Relaxed structures from a DFT study of gaseous WH; name: tungsten monohydride

They can include metastable forms and fragments. An ion may have rearranged or come apart. Learned potentials proposed many of the starting structures.

The neutral form of WH (1 H and 1 W atoms, sextet), relaxed in ωB97X-D3(BJ):
2
pbc="F F F"
W -0.184 -0.304 -0.784
H 0.184 0.304 0.784

The cation of WH (1 H and 1 W atoms, charge +1, quintet), relaxed in ωB97X-D3(BJ):
2
pbc="F F F"
W -0.199 -0.284 -0.769
H 0.199 0.284 0.769

The anion of WH (1 H and 1 W atoms, charge -1, quintet), relaxed in ωB97X-D3(BJ):
2
pbc="F F F"
W -0.209 -0.299 -0.809
H 0.209 0.299 0.809
